Relaxed surfaces of SbBi3O8 (P-1)

Miller indices refer to the conventional cell with roughly a = 6.6 Å, b = 5.0 Å, c = 5.6 Å, alpha = 90.0°, beta = 105.0°, gamma = 67.6°. A slab's termination, or an adsorbate's site, needn't be the most stable one. Unless it was free, the lattice is the bulk crystal's, which may come from another functional.

A (110) slab (18 Bi, 48 O and 6 Sb atoms), relaxed in r2SCAN:
72
Lattice="5.5575 0 0 2.1871 12.6954 0 0 0 28.44" pbc="T T F"
Bi 1.873 1.196 7.286
O 0.187 0.127 7.829
O 4.433 7.192 8.28
Bi 5.697 4.591 8.442
O 1.624 6.083 8.366
O 5.137 12.532 8.369
O 1.657 2.875 8.525
Bi 3.27 10.302 8.492
O 4.992 8.504 8.552
O 4.288 2.162 9.156
O 2.353 8.567 9.37
Sb 4.58 0.245 9.464
O 7.017 10.962 9.53
Sb 2.959 6.694 9.622
O 3.661 4.849 9.666
O 4.24 10.51 10.337
Bi 2.74 3.029 10.416
O 6.191 4.301 10.469
Bi 6.052 9.051 10.507
O 0.615 0.596 10.622
O 4.442 7.115 10.95
O 3.458 0.435 11.116
O 1.738 6.861 11.211
Bi 3.996 12.025 11.817
Bi 5.723 5.652 11.989
O 2.347 10.922 12.519
O 4.036 4.574 12.62
O 5.186 10.682 12.971
O 1.316 4.324 13.144
Bi 3.425 8.364 13.121
Bi 5.157 2.064 13.187
O 1.5 0.809 13.286
O 5.381 7.143 13.374
O 4.201 0.318 14.049
O 2.546 6.649 14.108
Sb 6.769 11.082 14.145
Sb 2.911 4.718 14.295
O 1.576 9.151 14.332
O 3.292 2.786 14.391
O 4.298 8.657 15.066
O 0.435 2.295 15.154
Bi 2.335 1.041 15.253
Bi 6.255 7.436 15.319
O 2.806 11.476 15.297
O 4.494 5.118 15.469
O 5.643 11.226 15.82
O 1.775 4.878 15.921
Bi 3.957 10.148 16.451
Bi 5.684 3.775 16.623
O 2.384 8.939 17.229
O 4.034 2.67 17.324
O 5.237 8.685 17.49
O 1.32 2.509 17.818
Bi 3.627 6.75 17.933
Bi 4.753 0.076 18.024
O 3.488 11.499 17.971
O 5.44 5.29 18.103
Sb 6.72 9.107 18.818
O 6.019 10.951 18.774
O 2.662 4.838 18.91
Sb 2.913 2.86 18.976
O 1.769 7.233 19.07
O 3.205 0.943 19.284
O 0.278 0.23 19.915
Bi 6.409 5.498 19.948
O 4.688 7.297 19.888
Bi 3.983 11.21 19.998
O 4.542 3.268 20.071
O 2.498 9.717 20.074
O 5.246 8.609 20.16
O 1.748 2.978 20.611
Bi 5.619 1.909 21.154

A (110) slab (9 Bi, 24 O and 3 Sb atoms), relaxed in r2SCAN with the first 12 atoms held:
36
Lattice="5.5575 0 0 -1.6852 6.3477 0 0 0 27.7463" pbc="T T F"
Bi 0.15 5.685 11.89
O 4.047 4.582 12.584
O 1.338 4.336 13.033
Bi -0.428 2.028 13.146
O 1.504 0.799 13.336
O 4.217 0.316 14.103
Sb 2.904 4.726 14.22
O 3.275 2.789 14.337
O 0.431 2.306 15.104
Bi 2.363 1.077 15.294
O -1.089 5.116 15.407
O 1.76 4.871 15.856
Bi 1.956 1.115 7.355
O 0.188 0.138 7.815
O 1.34 6.066 8.432
Bi -0.354 3.973 8.543
O 1.545 2.681 8.626
O 4.175 2.136 9.156
Sb 4.652 0.238 9.513
O 3.371 4.652 9.664
O 0.469 4.127 10.45
O 0.71 0.655 10.587
Bi 2.407 2.953 10.649
O 3.514 0.419 11.115
Bi 0.073 3.801 16.567
O 3.986 2.657 17.204
O 1.34 2.571 17.782
O -0.192 5.285 18.001
O 2.52 4.934 18.815
Bi 5.283 0.52 18.909
Sb 2.966 2.939 18.95
O 3.2 1.032 19.348
O 4.696 3.149 19.84
Bi 0.507 4.728 19.893
O 1.753 3.22 20.55
O -0.799 6.067 20.647

A (100) slab (6 Bi, 16 O and 2 Sb atoms), relaxed in r2SCAN:
24
Lattice="5.0396 0 0 -0.0556 5.5573 0 0 0 26.1385" pbc="T T F"
Bi 1.169 1.385 7.844
O 3.042 2.196 8.284
O 2.035 5.103 8.375
O 4.978 0.369 9.432
O 0.488 2.982 9.434
Sb 1.342 4.683 10.132
Bi 3.778 1.975 10.176
O 2.283 0.718 11
O 2.824 3.65 10.951
O 0.435 4.323 11.843
O 4.58 1.621 12.062
Bi 3.919 5.229 13.026
Bi 1.251 2.467 13.113
O 0.645 0.517 14.076
O 4.735 3.373 14.296
O 2.942 1.42 15.138
O 2.346 4.046 15.187
Bi 1.447 0.163 15.963
Sb 3.828 3.013 16.007
O 0.247 1.769 16.707
O 4.681 4.714 16.704
O 3.134 2.592 17.764
O 2.127 5.5 17.854
Bi 4.057 0.753 18.294

A (11-1) slab (9 Bi, 24 O and 3 Sb atoms), relaxed in r2SCAN:
36
Lattice="6.5676 0 0 -3.3006 6.7119 0 0 0 25.7567" pbc="T T F"
O 3.411 2.335 7.283
Bi 1.288 2.056 7.406
O -2 6.689 7.65
O -0.616 2.201 8.926
Sb 4.003 2.319 9.127
O 3.882 0.294 9.18
O 3.991 4.328 9.315
Bi -1.139 5.805 9.267
O 1.968 2.352 9.406
O 0.354 4.618 10.085
Bi 0.399 2.614 10.928
Bi 1.96 5.947 11.025
O -1.877 6.679 10.961
O 4.372 2.113 11.084
O 2.097 3.942 11.843
O -1.394 4.348 12.626
O 0.593 6.274 12.631
Bi 3.582 2.953 12.878
Sb -1.352 6.309 12.878
O 1.99 1.557 13.131
O 3.27 6.343 13.126
O 5.066 1.963 13.914
O 2.792 3.792 14.673
Bi 1.903 6.67 14.732
Bi 0.197 3.292 14.829
O -0.827 5.938 14.796
O 0.243 1.287 15.672
O 3.173 1.577 16.442
O -1.372 3.554 16.35
Bi 1.735 0.101 16.489
Sb 3.161 3.586 16.63
O 3.282 5.611 16.577
O 1.212 3.705 16.83
O -0.704 5.928 18.107
Bi -0.691 3.849 18.351
O 3.753 3.57 18.474

A (111) slab (12 Bi, 32 O and 4 Sb atoms), relaxed in r2SCAN:
48
Lattice="6.5676 0 0 -0.4149 7.5281 0 0 0 27.2233" pbc="T T F"
O 5.881 0.503 7.3
O 2.657 1.469 7.38
O 0.097 3.201 8.046
O 2.449 4.781 8.217
Bi 0.891 1.259 8.379
O 5.295 5.34 8.409
Bi 3.789 3.142 8.508
Bi 4.135 7.114 8.654
Sb 0.597 4.948 8.766
O 1.042 6.837 9.114
O 2.177 2.19 9.807
O 5.713 1.098 9.911
O 3.959 3.73 10.741
O 0.567 4.526 10.654
O 4.821 6.413 11.272
O 1.067 0.568 11.916
Sb 5.673 0.737 11.902
O 3.707 0.938 11.907
Bi 2.296 2.59 11.873
Bi 5.416 4.51 11.975
Bi 2.056 6.476 11.996
O 6.099 2.59 12.484
O 0.362 5.362 13.128
O 3.852 4.601 13.395
O 5.635 0.2 13.829
O 2.142 6.967 14.095
O 3.388 2.21 14.739
Bi 4.071 0.29 15.249
Bi 0.449 5.853 15.227
Bi 0.623 2.211 15.35
O 5.78 3.863 15.317
Sb 3.814 4.063 15.322
O 1.852 4.233 15.308
O 4.251 5.916 15.951
O 5.528 1.071 16.482
O 2.352 0.275 16.569
O 3.774 3.702 17.312
O 0.743 2.61 17.416
O 1.462 5.492 18.109
Sb 1.907 7.38 18.458
Bi 4.937 5.215 18.57
Bi 5.698 1.659 18.715
Bi 2.028 3.541 18.844
O 3.777 6.989 18.815
O 0.47 0.019 19.006
O 2.823 1.599 19.178
O 0.262 3.331 19.843
O 3.606 4.298 19.923
